Relaxed structures from a DFT study of these cases:
- dicarbonyl(cyclopentadienyl)(ethyl)ruthenium adsorbed on a full inhibitor layer of acetylacetone (enol) (bound by Hacac → C5H7O2* + ½ H2; 2.5 per nm²) on bare Ru(0001)
- the reaction RuCpEt(CO)2 → C9H9O2Ru* + H* (by C-H scission; RuCpEt(CO)2 = dicarbonyl(cyclopentadienyl)(ethyl)ruthenium) at a full inhibitor layer of acetylacetone (enol) (bound by Hacac → C5H7O2* + ½ H2; 2.5 per nm²) on bare Ru(0001)
- the reaction RuCpEt(CO)2 → Ru(C5H5)Et(CO)* + CO* (RuCpEt(CO)2 = dicarbonyl(cyclopentadienyl)(ethyl)ruthenium) at a full inhibitor layer of acetylacetone (enol) (bound by Hacac → C5H7O2* + ½ H2; 2.5 per nm²) on bare Ru(0001)
- the reaction [C5H6O2]H* + RuCpEt(CO)2 → [C5H6O2]Ru(C5H5)(CO)2* + C2H6 (RuCpEt(CO)2 = dicarbonyl(cyclopentadienyl)(ethyl)ruthenium) at a full inhibitor layer of acetylacetone (enol) (bound by Hacac → C5H7O2* + ½ H2; 2.5 per nm²) on bare Ru(0001)
- dicarbonyl(cyclopentadienyl)(ethyl)ruthenium adsorbed on a full inhibitor layer of acetylacetone (enol) (bound by Hacac → C5H7O2* + ½ H2; 2.5 per nm²), less one molecule per cell, on bare Ru(0001)
- the reaction RuCpEt(CO)2 → C9H9O2Ru* + H* (by C-H scission; RuCpEt(CO)2 = dicarbonyl(cyclopentadienyl)(ethyl)ruthenium) at a full inhibitor layer of acetylacetone (enol) (bound by Hacac → C5H7O2* + ½ H2; 2.5 per nm²), less one molecule per cell, on bare Ru(0001)
- the reaction RuCpEt(CO)2 → Ru(C5H5)Et(CO)* + CO* (RuCpEt(CO)2 = dicarbonyl(cyclopentadienyl)(ethyl)ruthenium) at a full inhibitor layer of acetylacetone (enol) (bound by Hacac → C5H7O2* + ½ H2; 2.5 per nm²), less one molecule per cell, on bare Ru(0001)
- the reaction [C5H7O2]* + RuCpEt(CO)2 → [C5H7O2]Ru(C5H5)Et(CO)* + CO (RuCpEt(CO)2 = dicarbonyl(cyclopentadienyl)(ethyl)ruthenium) at a full inhibitor layer of acetylacetone (enol) (bound by Hacac → C5H7O2* + ½ H2; 2.5 per nm²), less one molecule per cell, on bare Ru(0001)

They can include metastable forms and reference structures, such as a clean host or a free molecule. Learned potentials proposed many of the starting structures, and made any amorphous part.

A slab (C29H38O10Ru101), relaxed in r2SCAN+rVV10 with the first 50 atoms held:
178
Lattice="13.485 0 0 -6.7425 11.6784 0 0 0 27.5" pbc="T T F"
Ru 0 1.557 6
Ru 2.697 1.557 6
Ru 5.394 1.557 6
Ru 8.091 1.557 6
Ru 10.788 1.557 6
Ru -1.349 3.893 6
Ru 1.348 3.893 6
Ru 4.045 3.893 6
Ru 6.742 3.893 6
Ru 9.439 3.893 6
Ru -2.697 6.229 6
Ru 0 6.229 6
Ru 2.697 6.229 6
Ru 5.394 6.229 6
Ru 8.091 6.229 6
Ru -4.046 8.564 6
Ru -1.349 8.564 6
Ru 1.348 8.564 6
Ru 4.045 8.564 6
Ru 6.742 8.564 6
Ru -5.394 10.9 6
Ru -2.697 10.9 6
Ru 0 10.9 6
Ru 2.697 10.9 6
Ru 5.394 10.9 6
Ru 1.348 0.779 8.126
Ru 4.045 0.779 8.126
Ru 6.742 0.779 8.126
Ru 9.439 0.779 8.126
Ru 12.136 0.779 8.126
Ru 0 3.114 8.126
Ru 2.697 3.114 8.126
Ru 5.394 3.114 8.126
Ru 8.091 3.114 8.126
Ru 10.788 3.114 8.126
Ru -1.349 5.45 8.126
Ru 1.348 5.45 8.126
Ru 4.045 5.45 8.126
Ru 6.742 5.45 8.126
Ru 9.439 5.45 8.126
Ru -2.697 7.786 8.126
Ru 0 7.786 8.126
Ru 2.697 7.786 8.126
Ru 5.394 7.786 8.126
Ru 8.091 7.786 8.126
Ru -4.046 10.121 8.126
Ru -1.349 10.121 8.126
Ru 1.348 10.121 8.126
Ru 4.045 10.121 8.126
Ru 6.742 10.121 8.126
Ru 5.393 1.558 10.245
Ru -1.343 3.895 10.249
Ru 1.355 3.898 10.244
Ru 4.042 3.894 10.238
Ru 2.708 6.223 10.244
Ru 5.397 6.228 10.236
Ru -1.352 8.567 10.248
Ru 1.352 8.572 10.247
Ru 0.012 10.911 10.24
Ru 2.714 10.902 10.226
Ru 2.689 1.545 10.253
Ru 0.002 1.551 10.253
Ru 8.101 1.552 10.259
Ru 10.789 1.553 10.252
Ru 6.749 3.897 10.256
Ru 9.439 3.898 10.255
Ru -2.707 6.227 10.252
Ru 0.01 6.22 10.258
Ru 8.092 6.239 10.26
Ru -4.052 8.554 10.257
Ru 4.043 8.557 10.274
Ru 6.741 8.566 10.284
Ru -5.402 10.902 10.262
Ru -2.703 10.903 10.251
Ru 5.383 10.903 10.255
Ru 1.334 0.796 12.335
Ru 4.031 0.824 12.313
Ru 6.704 0.778 12.29
Ru 12.142 0.774 12.284
Ru -0.011 3.109 12.272
Ru 2.697 3.116 12.261
Ru 5.403 3.112 12.256
Ru 8.09 3.112 12.319
Ru 10.841 3.106 12.276
Ru -1.329 5.432 12.272
Ru 6.748 5.428 12.276
Ru -2.653 7.775 12.299
Ru -0.014 7.793 12.252
Ru 2.671 7.808 12.308
Ru 5.371 7.769 12.329
Ru -4.028 10.117 12.289
Ru -1.346 10.124 12.256
Ru 1.311 10.099 12.321
Ru 4.062 10.129 12.289
Ru 6.683 10.143 12.315
Ru 9.497 0.808 12.447
Ru 4.101 5.374 12.436
Ru 9.476 5.424 12.352
Ru 1.303 5.46 12.375
Ru 8.067 7.81 12.407
O 6.788 0.625 14.391
C 4.796 5.805 14.429
C 2.297 6.229 14.44
O 2.553 7.544 14.413
O -2.785 7.723 14.419
C 8.189 9.011 14.44
H 6.67 10.608 14.386
C 1.068 11.452 14.435
C 9.145 0.324 14.538
O 1.478 0.985 14.465
C 3.854 1.084 14.486
C 9.4 1.726 14.451
O 8.295 2.619 14.509
C 3.443 5.337 14.499
C 9.766 5.535 14.522
C -3.877 6.953 14.464
O 5.036 7.207 14.537
H -3.382 9.069 14.541
O -4.13 9.782 14.453
C 0.827 10.05 14.467
H -2.77 11.669 14.476
H 7.5 1.991 14.575
H 11.056 3.147 14.629
H 6.853 5.077 14.591
C 0.968 5.747 14.555
H 4.099 7.592 14.605
C 8.318 7.603 14.563
H -0.195 9.77 14.734
H -2.725 5.236 14.848
H 0.212 6.482 14.828
H 3.265 4.342 14.897
H 1.592 9.411 14.896
H 3.178 11.36 14.941
C 2.569 1.437 15.009
H 4.689 1.546 15.006
H 0.82 4.758 14.975
H 8.967 4.962 14.982
H 7.495 7.062 15.006
C 7.022 9.748 15.004
C 10.601 2.288 15.143
H 5.612 3.954 15.123
C 5.879 5.013 15.102
H 11.371 1.522 15.224
H 6.189 9.077 15.188
H 0.357 1.744 15.283
H 7.337 10.228 15.938
O 0.084 2.342 16.049
H 10.321 2.629 16.147
H 6.03 5.374 16.129
C 2.437 2.285 16.157
H 3.745 9.494 16.31
C 1.22 2.695 16.634
H 3.332 2.594 16.679
H 3.589 5.873 16.842
H 1.791 7.843 16.934
H 9.483 0.037 17.133
H 4.891 10.494 17.202
C 3.964 9.925 17.294
H 0.577 4.511 17.52
O 7.047 7.806 17.598
C 3.24 6.364 17.737
C 1.036 3.566 17.822
C 2.269 7.393 17.792
H 1.868 10.321 17.75
C 2.836 10.827 17.769
C 5.97 8.006 17.96
H 1.982 3.778 18.314
H 0.354 3.086 18.527
Ru 4.253 8.233 18.602
H 3.002 11.182 18.789
C 3.651 6.067 19.076
C 2.085 7.759 19.154
H 4.378 5.325 19.368
H 1.403 8.506 19.528
C 4.884 9.444 19.844
C 2.942 6.929 19.945
O 5.274 10.196 20.625
H 3.034 6.96 21.02

A slab (C29H38O10Ru101), relaxed in r2SCAN+rVV10 with the first 50 atoms held:
178
Lattice="13.485 0 0 -6.7425 11.6784 0 0 0 27.5" pbc="T T F"
Ru 0 1.557 6
Ru 2.697 1.557 6
Ru 5.394 1.557 6
Ru 8.091 1.557 6
Ru 10.788 1.557 6
Ru -1.349 3.893 6
Ru 1.348 3.893 6
Ru 4.045 3.893 6
Ru 6.742 3.893 6
Ru 9.439 3.893 6
Ru -2.697 6.229 6
Ru 0 6.229 6
Ru 2.697 6.229 6
Ru 5.394 6.229 6
Ru 8.091 6.229 6
Ru -4.046 8.564 6
Ru -1.349 8.564 6
Ru 1.348 8.564 6
Ru 4.045 8.564 6
Ru 6.742 8.564 6
Ru -5.394 10.9 6
Ru -2.697 10.9 6
Ru 0 10.9 6
Ru 2.697 10.9 6
Ru 5.394 10.9 6
Ru 1.348 0.779 8.126
Ru 4.045 0.779 8.126
Ru 6.742 0.779 8.126
Ru 9.439 0.779 8.126
Ru 12.136 0.779 8.126
Ru 0 3.114 8.126
Ru 2.697 3.114 8.126
Ru 5.394 3.114 8.126
Ru 8.091 3.114 8.126
Ru 10.788 3.114 8.126
Ru -1.349 5.45 8.126
Ru 1.348 5.45 8.126
Ru 4.045 5.45 8.126
Ru 6.742 5.45 8.126
Ru 9.439 5.45 8.126
Ru -2.697 7.786 8.126
Ru 0 7.786 8.126
Ru 2.697 7.786 8.126
Ru 5.394 7.786 8.126
Ru 8.091 7.786 8.126
Ru -4.046 10.121 8.126
Ru -1.349 10.121 8.126
Ru 1.348 10.121 8.126
Ru 4.045 10.121 8.126
Ru 6.742 10.121 8.126
Ru 2.682 1.555 10.239
Ru 5.399 1.561 10.237
Ru 1.358 3.895 10.246
Ru 4.033 3.899 10.249
Ru 2.709 6.22 10.245
Ru 5.398 6.228 10.238
Ru -1.349 8.565 10.249
Ru 1.352 8.572 10.244
Ru -2.7 10.889 10.241
Ru 0.012 10.911 10.236
Ru 2.716 10.904 10.224
Ru 0 1.553 10.251
Ru 8.103 1.553 10.261
Ru 10.784 1.55 10.255
Ru -1.343 3.892 10.253
Ru 6.751 3.897 10.257
Ru 9.441 3.898 10.258
Ru -2.707 6.227 10.252
Ru 0.011 6.217 10.258
Ru 8.093 6.241 10.264
Ru -4.051 8.554 10.258
Ru 4.043 8.558 10.27
Ru 6.745 8.565 10.28
Ru -5.402 10.902 10.262
Ru 5.382 10.901 10.253
Ru 5.411 3.123 12.249
Ru 1.309 0.786 12.329
Ru 4.038 0.79 12.271
Ru 6.7 0.785 12.283
Ru 12.137 0.77 12.284
Ru 2.732 3.045 12.331
Ru -0.011 3.104 12.274
Ru 8.091 3.116 12.321
Ru 10.844 3.103 12.28
Ru -1.328 5.431 12.272
Ru 6.75 5.431 12.281
Ru -2.649 7.779 12.298
Ru -0.006 7.781 12.251
Ru 2.671 7.811 12.3
Ru 5.374 7.779 12.323
Ru -4.023 10.121 12.291
Ru -1.346 10.132 12.257
Ru 1.303 10.106 12.306
Ru 4.064 10.134 12.289
Ru 6.682 10.141 12.307
Ru 4.096 5.393 12.439
Ru 9.48 5.427 12.354
Ru 1.31 5.455 12.363
Ru 8.073 7.818 12.417
Ru 9.487 0.809 12.474
H 3.999 0.837 14.133
C 3.585 1.925 14.169
O 6.727 0.664 14.393
C 4.822 5.885 14.435
C 2.322 6.277 14.448
O 2.543 7.592 14.4
O -2.751 7.731 14.419
C 0.734 10.076 14.417
H 6.709 10.623 14.426
C 0.999 11.479 14.429
O 1.428 0.988 14.456
C 9.357 1.731 14.466
O 8.261 2.639 14.508
C 3.483 5.411 14.515
C 9.784 5.549 14.523
C 1.005 5.752 14.544
C -3.846 6.969 14.468
O 5.048 7.289 14.51
C 8.227 9.036 14.452
H -3.346 9.115 14.544
O -4.097 9.813 14.461
C 9.081 0.332 14.568
H 7.458 2.022 14.574
H 10.995 3.159 14.641
H 6.886 5.164 14.559
C 8.354 7.628 14.574
H 4.113 7.67 14.596
H 4.342 2.492 14.715
H -0.3 9.818 14.671
H -2.707 5.242 14.843
H 0.22 6.462 14.798
C 2.334 1.821 14.881
H 3.317 4.424 14.918
H 1.473 9.411 14.854
H 0.895 4.766 14.987
H 8.983 4.981 14.988
H 7.528 7.091 15.017
C 7.062 9.764 15.037
H 3.097 11.36 14.99
C 5.927 5.123 15.103
H 11.332 1.537 15.233
C 10.556 2.293 15.158
H 5.669 4.068 15.189
H 6.229 9.089 15.208
H 0.276 1.216 15.526
H 7.378 10.224 15.98
C 2.089 2.549 16.086
H 6.1 5.528 16.108
H 3.394 9.243 16.135
H 10.278 2.627 16.167
O -0.07 1.647 16.368
H 2.864 3.183 16.492
H 0.343 8.02 16.488
H 4.912 11.167 16.735
C 0.91 2.447 16.771
H 4.834 8.678 16.967
C 3.924 9.268 17.091
H 1.16 10.503 17.073
C 0.539 8.406 17.476
C 4.279 10.688 17.494
O 3.641 5.596 17.571
H 3.396 11.321 17.616
H -0.281 3.834 17.832
C 0.955 9.724 17.791
C 3.257 6.64 17.888
C 0.6 3.21 18.006
H 1.437 3.839 18.302
H 4.834 10.72 18.434
Ru 2.599 8.262 18.465
C 0.399 7.69 18.709
H 0.349 2.524 18.818
H 0.089 6.661 18.809
C 1.099 9.828 19.197
C 3.955 8.373 19.716
H 1.394 10.71 19.743
C 0.743 8.561 19.768
O 4.789 8.443 20.508
H 0.738 8.32 20.819

A slab (C20H28O8Ru100), relaxed in r2SCAN+rVV10 with the first 50 atoms held:
156
Lattice="13.485 0 0 -6.7425 11.6784 0 0 0 27.5" pbc="T T F"
Ru 0 1.557 6
Ru 2.697 1.557 6
Ru 5.394 1.557 6
Ru 8.091 1.557 6
Ru 10.788 1.557 6
Ru -1.349 3.893 6
Ru 1.348 3.893 6
Ru 4.045 3.893 6
Ru 6.742 3.893 6
Ru 9.439 3.893 6
Ru -2.697 6.229 6
Ru 0 6.229 6
Ru 2.697 6.229 6
Ru 5.394 6.229 6
Ru 8.091 6.229 6
Ru -4.046 8.564 6
Ru -1.349 8.564 6
Ru 1.348 8.564 6
Ru 4.045 8.564 6
Ru 6.742 8.564 6
Ru -5.394 10.9 6
Ru -2.697 10.9 6
Ru 0 10.9 6
Ru 2.697 10.9 6
Ru 5.394 10.9 6
Ru 1.348 0.779 8.126
Ru 4.045 0.779 8.126
Ru 6.742 0.779 8.126
Ru 9.439 0.779 8.126
Ru 12.136 0.779 8.126
Ru 0 3.114 8.126
Ru 2.697 3.114 8.126
Ru 5.394 3.114 8.126
Ru 8.091 3.114 8.126
Ru 10.788 3.114 8.126
Ru -1.349 5.45 8.126
Ru 1.348 5.45 8.126
Ru 4.045 5.45 8.126
Ru 6.742 5.45 8.126
Ru 9.439 5.45 8.126
Ru -2.697 7.786 8.126
Ru 0 7.786 8.126
Ru 2.697 7.786 8.126
Ru 5.394 7.786 8.126
Ru 8.091 7.786 8.126
Ru -4.046 10.121 8.126
Ru -1.349 10.121 8.126
Ru 1.348 10.121 8.126
Ru 4.045 10.121 8.126
Ru 6.742 10.121 8.126
Ru 0 1.553 10.25
Ru 2.682 1.556 10.238
Ru 5.398 1.561 10.237
Ru 1.358 3.896 10.247
Ru 2.709 6.22 10.247
Ru 5.397 6.226 10.239
Ru -1.349 8.566 10.25
Ru 1.352 8.573 10.247
Ru -2.7 10.889 10.242
Ru 0.014 10.911 10.237
Ru 2.714 10.903 10.225
Ru 8.103 1.552 10.261
Ru 10.785 1.55 10.254
Ru -1.343 3.891 10.253
Ru 4.032 3.899 10.251
Ru 6.751 3.897 10.257
Ru 9.441 3.897 10.257
Ru -2.707 6.227 10.251
Ru 0.011 6.216 10.259
Ru 8.094 6.241 10.262
Ru -4.051 8.554 10.257
Ru 4.043 8.557 10.269
Ru 6.745 8.564 10.278
Ru -5.401 10.901 10.26
Ru 5.382 10.902 10.252
Ru 5.412 3.123 12.249
Ru 1.309 0.783 12.325
Ru 4.037 0.792 12.272
Ru 6.7 0.783 12.282
Ru 12.138 0.771 12.283
Ru 2.729 3.046 12.332
Ru -0.011 3.105 12.275
Ru 8.091 3.114 12.32
Ru 10.844 3.102 12.279
Ru -1.327 5.43 12.272
Ru 6.751 5.429 12.279
Ru -2.649 7.777 12.297
Ru -0.006 7.78 12.252
Ru 2.675 7.814 12.301
Ru 5.377 7.778 12.321
Ru -4.024 10.12 12.29
Ru -1.345 10.132 12.259
Ru 1.303 10.106 12.314
Ru 4.065 10.135 12.287
Ru 6.683 10.14 12.305
Ru 9.48 5.426 12.352
Ru 1.31 5.46 12.363
Ru 8.073 7.818 12.418
Ru 9.487 0.808 12.474
Ru 4.098 5.391 12.452
H 3.997 0.841 14.134
C 3.572 1.924 14.173
O 6.722 0.664 14.388
O 1.425 0.963 14.45
C 4.835 5.886 14.438
O 2.579 7.611 14.405
O -2.751 7.731 14.414
C 0.717 10.073 14.436
H 6.683 10.597 14.429
C 0.989 11.473 14.441
C 9.352 1.723 14.465
O 8.258 2.633 14.505
C 3.491 5.421 14.534
C 9.791 5.546 14.519
C 1.014 5.795 14.541
C 2.341 6.298 14.455
C -3.844 6.966 14.465
O 5.062 7.29 14.511
C 8.224 9.03 14.451
H -3.349 9.11 14.541
O -4.1 9.808 14.459
C 9.073 0.325 14.568
H 7.453 2.017 14.57
H 10.989 3.151 14.636
H 6.897 5.16 14.566
C 8.356 7.621 14.574
H 4.119 7.667 14.582
H 4.323 2.495 14.723
H -0.322 9.824 14.674
H -2.699 5.243 14.838
H 0.25 6.524 14.806
C 2.32 1.805 14.88
H 3.314 4.432 14.93
H 1.443 9.405 14.889
H 0.886 4.813 14.989
H 8.993 4.976 14.986
H 7.532 7.083 15.018
C 7.061 9.754 15.046
H 3.086 11.353 14.996
C 5.937 5.119 15.107
H 11.327 1.532 15.235
C 10.55 2.287 15.156
H 5.678 4.064 15.186
H 6.241 9.069 15.242
H 0.273 1.154 15.519
H 7.391 10.231 15.976
C 2.056 2.522 16.088
H 6.113 5.521 16.114
H 10.27 2.626 16.162
O -0.08 1.567 16.367
H 2.82 3.167 16.497
C 0.88 2.39 16.773
H -0.331 3.756 17.841
C 0.551 3.134 18.014
H 1.376 3.767 18.329
H 0.298 2.435 18.814

A slab (C29H38O10Ru101), relaxed in r2SCAN+rVV10 with the first 50 atoms held:
178
Lattice="13.485 0 0 -6.7425 11.6784 0 0 0 27.5" pbc="T T F"
Ru 0 1.557 6
Ru 2.697 1.557 6
Ru 5.394 1.557 6
Ru 8.091 1.557 6
Ru 10.788 1.557 6
Ru -1.349 3.893 6
Ru 1.348 3.893 6
Ru 4.045 3.893 6
Ru 6.742 3.893 6
Ru 9.439 3.893 6
Ru -2.697 6.229 6
Ru 0 6.229 6
Ru 2.697 6.229 6
Ru 5.394 6.229 6
Ru 8.091 6.229 6
Ru -4.046 8.564 6
Ru -1.349 8.564 6
Ru 1.348 8.564 6
Ru 4.045 8.564 6
Ru 6.742 8.564 6
Ru -5.394 10.9 6
Ru -2.697 10.9 6
Ru 0 10.9 6
Ru 2.697 10.9 6
Ru 5.394 10.9 6
Ru 1.348 0.779 8.126
Ru 4.045 0.779 8.126
Ru 6.742 0.779 8.126
Ru 9.439 0.779 8.126
Ru 12.136 0.779 8.126
Ru 0 3.114 8.126
Ru 2.697 3.114 8.126
Ru 5.394 3.114 8.126
Ru 8.091 3.114 8.126
Ru 10.788 3.114 8.126
Ru -1.349 5.45 8.126
Ru 1.348 5.45 8.126
Ru 4.045 5.45 8.126
Ru 6.742 5.45 8.126
Ru 9.439 5.45 8.126
Ru -2.697 7.786 8.126
Ru 0 7.786 8.126
Ru 2.697 7.786 8.126
Ru 5.394 7.786 8.126
Ru 8.091 7.786 8.126
Ru -4.046 10.121 8.126
Ru -1.349 10.121 8.126
Ru 1.348 10.121 8.126
Ru 4.045 10.121 8.126
Ru 6.742 10.121 8.126
Ru 2.692 1.547 10.246
Ru -0.005 1.552 10.245
Ru 1.353 3.888 10.201
Ru 4.03 3.875 10.23
Ru -2.705 6.23 10.241
Ru 2.682 6.241 10.232
Ru 5.404 6.25 10.241
Ru -1.346 8.571 10.227
Ru 4.059 8.567 10.248
Ru -2.702 10.908 10.249
Ru 0.015 10.909 10.243
Ru 2.718 10.902 10.228
Ru 5.393 1.554 10.253
Ru 8.103 1.555 10.262
Ru 10.787 1.551 10.255
Ru -1.341 3.894 10.25
Ru 6.763 3.905 10.266
Ru 9.438 3.902 10.256
Ru 0.004 6.225 10.26
Ru 8.09 6.237 10.258
Ru -4.05 8.558 10.254
Ru 1.361 8.566 10.267
Ru 6.736 8.559 10.289
Ru -5.404 10.901 10.262
Ru 5.381 10.904 10.255
Ru 1.341 0.823 12.326
Ru 4.017 0.794 12.323
Ru 6.707 0.781 12.29
Ru 12.139 0.776 12.284
Ru 0 3.138 12.272
Ru 2.654 3.138 12.257
Ru 5.391 3.121 12.264
Ru 8.112 3.115 12.32
Ru 10.837 3.11 12.273
Ru -1.331 5.42 12.279
Ru 4.038 5.411 12.258
Ru 6.674 5.432 12.323
Ru 9.493 5.436 12.349
Ru -2.632 7.78 12.285
Ru 0.028 7.767 12.319
Ru 2.689 7.786 12.346
Ru -4.017 10.129 12.289
Ru -1.335 10.133 12.26
Ru 1.323 10.109 12.329
Ru 4.051 10.109 12.294
Ru 6.682 10.14 12.317
Ru 1.336 5.441 12.379
Ru 5.351 7.76 12.393
Ru 8.087 7.797 12.379
Ru 9.5 0.806 12.474
C 1.396 6.932 13.75
C 5.224 4.893 14.043
H 4.059 5.064 14.062
H 6.853 10.716 14.318
O 6.797 0.691 14.39
O 1.453 1.003 14.45
C -3.797 6.999 14.447
O -2.708 7.768 14.4
C -5.221 9.051 14.422
O -4.064 9.821 14.446
C 1.061 11.498 14.448
C 3.84 1.003 14.456
C 9.413 1.748 14.47
O 8.312 2.651 14.507
H 5.354 3.882 14.475
C 9.822 5.58 14.513
C 8.401 7.649 14.529
H -3.307 9.113 14.534
C 0.784 10.103 14.456
C 9.144 0.35 14.579
H 7.512 2.021 14.574
H 4.083 2.076 14.586
H 11.023 3.203 14.64
O 5.382 7.153 14.713
H -0.25 9.844 14.704
H -2.676 5.267 14.847
H 7.592 7.08 14.941
H 6.19 9.166 14.934
H 1.509 9.446 14.922
C 7.072 9.794 14.912
H 4.624 0.471 14.999
H -0.254 4.075 15.003
H 8.996 5.032 14.96
C 5.688 5.924 14.951
O 1.359 7.117 14.959
H 3.159 11.378 15.007
C 2.54 0.855 15.115
H 11.405 1.583 15.227
C 10.611 2.326 15.157
H 2.38 3.796 15.384
H 0.334 1.084 15.62
H 3.235 8.574 15.873
H 7.276 10.192 15.911
C 0.245 4.16 15.961
C 6.385 5.538 16.144
H 10.33 2.651 16.167
C 1.661 4.011 16.163
H 6.68 4.502 16.248
H 5.785 7.794 16.27
C 2.445 0.656 16.523
O 0.108 0.988 16.589
Ru 1.073 6.133 16.76
C 3.084 8.536 16.956
H 3.355 0.493 17.083
H 3.668 6.466 17.069
O 6.286 7.68 17.119
C 1.259 0.752 17.202
C -0.345 4.45 17.208
C 6.666 6.408 17.158
H 2.241 9.189 17.2
H -1.395 4.623 17.391
C 2.855 7.109 17.43
H 3.976 8.971 17.426
C 1.93 4.209 17.535
C 0.093 7.498 17.487
H 2.906 4.193 17.999
O -0.578 8.299 17.994
C 0.703 4.516 18.196
H 7.668 4.988 18.397
C 7.413 6.045 18.387
H 8.331 6.635 18.441
H 2.869 7.067 18.523
C 1.131 0.631 18.675
H -6.351 11.544 18.92
H 2.082 0.383 19.138
H 0.763 1.577 19.081
H 0.574 4.689 19.254
H 6.82 6.289 19.271

A slab (C29H38O10Ru101), relaxed in r2SCAN+rVV10 with the first 50 atoms held:
178
Lattice="13.485 0 0 -6.7425 11.6784 0 0 0 27.5" pbc="T T F"
Ru 0 1.557 6
Ru 2.697 1.557 6
Ru 5.394 1.557 6
Ru 8.091 1.557 6
Ru 10.788 1.557 6
Ru -1.349 3.893 6
Ru 1.348 3.893 6
Ru 4.045 3.893 6
Ru 6.742 3.893 6
Ru 9.439 3.893 6
Ru -2.697 6.229 6
Ru 0 6.229 6
Ru 2.697 6.229 6
Ru 5.394 6.229 6
Ru 8.091 6.229 6
Ru -4.046 8.564 6
Ru -1.349 8.564 6
Ru 1.348 8.564 6
Ru 4.045 8.564 6
Ru 6.742 8.564 6
Ru -5.394 10.9 6
Ru -2.697 10.9 6
Ru 0 10.9 6
Ru 2.697 10.9 6
Ru 5.394 10.9 6
Ru 1.348 0.779 8.126
Ru 4.045 0.779 8.126
Ru 6.742 0.779 8.126
Ru 9.439 0.779 8.126
Ru 12.136 0.779 8.126
Ru 0 3.114 8.126
Ru 2.697 3.114 8.126
Ru 5.394 3.114 8.126
Ru 8.091 3.114 8.126
Ru 10.788 3.114 8.126
Ru -1.349 5.45 8.126
Ru 1.348 5.45 8.126
Ru 4.045 5.45 8.126
Ru 6.742 5.45 8.126
Ru 9.439 5.45 8.126
Ru -2.697 7.786 8.126
Ru 0 7.786 8.126
Ru 2.697 7.786 8.126
Ru 5.394 7.786 8.126
Ru 8.091 7.786 8.126
Ru -4.046 10.121 8.126
Ru -1.349 10.121 8.126
Ru 1.348 10.121 8.126
Ru 4.045 10.121 8.126
Ru 6.742 10.121 8.126
Ru -0.005 1.552 10.246
Ru 2.694 1.554 10.248
Ru 5.397 1.564 10.248
Ru -1.334 3.89 10.249
Ru 1.35 3.885 10.21
Ru 4.046 3.885 10.227
Ru -2.706 6.232 10.238
Ru 2.689 6.237 10.244
Ru -1.345 8.572 10.229
Ru 4.053 8.564 10.23
Ru 0.01 10.91 10.242
Ru 2.711 10.901 10.224
Ru 10.79 1.545 10.252
Ru 8.102 1.554 10.26
Ru 6.75 3.898 10.275
Ru 9.437 3.903 10.252
Ru 0.004 6.226 10.264
Ru 5.41 6.247 10.25
Ru 8.086 6.236 10.264
Ru -4.054 8.554 10.26
Ru 1.358 8.565 10.264
Ru 6.746 8.562 10.258
Ru -5.399 10.903 10.251
Ru -2.709 10.908 10.254
Ru 5.382 10.91 10.253
Ru 1.341 0.803 12.325
Ru 4.022 0.781 12.316
Ru 6.71 0.782 12.293
Ru 12.15 0.767 12.285
Ru 0.002 3.132 12.275
Ru 2.676 3.138 12.27
Ru 8.113 3.105 12.307
Ru 10.84 3.104 12.269
Ru 5.341 3.15 12.32
Ru -1.328 5.421 12.281
Ru 4.058 5.442 12.293
Ru 9.506 5.432 12.325
Ru -2.635 7.785 12.286
Ru 0.029 7.764 12.328
Ru 2.716 7.78 12.349
Ru 5.35 7.799 12.288
Ru -4.038 10.114 12.294
Ru -1.345 10.131 12.261
Ru 1.32 10.109 12.328
Ru 4.057 10.092 12.287
Ru 6.681 10.125 12.292
Ru 1.325 5.444 12.369
Ru 6.724 5.439 12.361
Ru 8.056 7.817 12.428
Ru 9.505 0.799 12.458
C 1.388 6.929 13.749
C 4.421 4.175 14.131
H 4.02 5.266 14.16
C 3.899 0.656 14.442
O 6.821 0.685 14.386
O 1.501 0.864 14.438
C 9.446 1.741 14.448
C -3.789 6.932 14.447
O -2.746 7.762 14.398
C 8.161 8.904 14.438
C 1.086 11.496 14.447
O 8.353 2.647 14.473
O 6.563 5.101 14.543
C 9.948 5.527 14.457
H -3.413 9.075 14.546
O -4.198 9.743 14.455
C 0.82 10.098 14.468
H 6.607 10.447 14.507
C 9.17 0.347 14.57
H 7.543 2.038 14.572
H 11.11 3.158 14.577
H 3.651 3.566 14.618
C 8.375 7.506 14.565
H -2.508 5.299 14.738
H -0.206 9.829 14.728
H -2.395 11.392 14.786
H 4.579 1.405 14.855
C 5.658 4.233 14.882
H 9.215 4.87 14.906
H 1.559 9.455 14.931
H 7.573 6.899 14.96
O 1.391 7.131 14.953
H 3.186 11.375 14.994
C 2.588 0.781 15.11
C 10.651 2.321 15.125
H 6.141 8.851 15.139
C 6.968 9.555 15.058
H 11.419 1.559 15.246
H 1.188 3.811 15.258
H 3.474 8.647 15.489
H 0.387 1.023 15.56
H 7.555 4.982 15.911
H 10.36 2.709 16.109
C 5.827 3.435 16.057
H 7.243 9.926 16.054
H 5.077 2.691 16.285
C 1.099 4.152 16.284
H -1.092 4.597 16.437
C 2.494 0.838 16.53
O 0.147 1.08 16.532
H 3.976 6.472 16.537
C 3.581 8.585 16.578
O 7.778 4.544 16.774
H 4.6 8.916 16.817
C 6.859 3.6 16.936
C -0.113 4.6 16.889
Ru 1.352 6.387 16.882
H 3.192 4.036 17.034
H 2.897 9.311 17.026
H 3.401 0.764 17.113
C 3.332 7.174 17.084
C 1.296 1.001 17.183
C 2.155 4.278 17.211
C 0.696 7.934 17.594
H 8.043 2.279 18.082
C 7.065 2.763 18.143
H 3.601 7.104 18.141
O 0.255 8.882 18.101
H 6.298 1.997 18.234
C 0.219 5.064 18.193
C 1.629 4.875 18.405
C 1.16 1.13 18.653
H 0.758 2.122 18.882
H -0.474 5.467 18.916
H 0.444 0.395 19.026
H 7.073 3.386 19.041
H 2.115 1.004 19.156
H 2.17 5.065 19.319
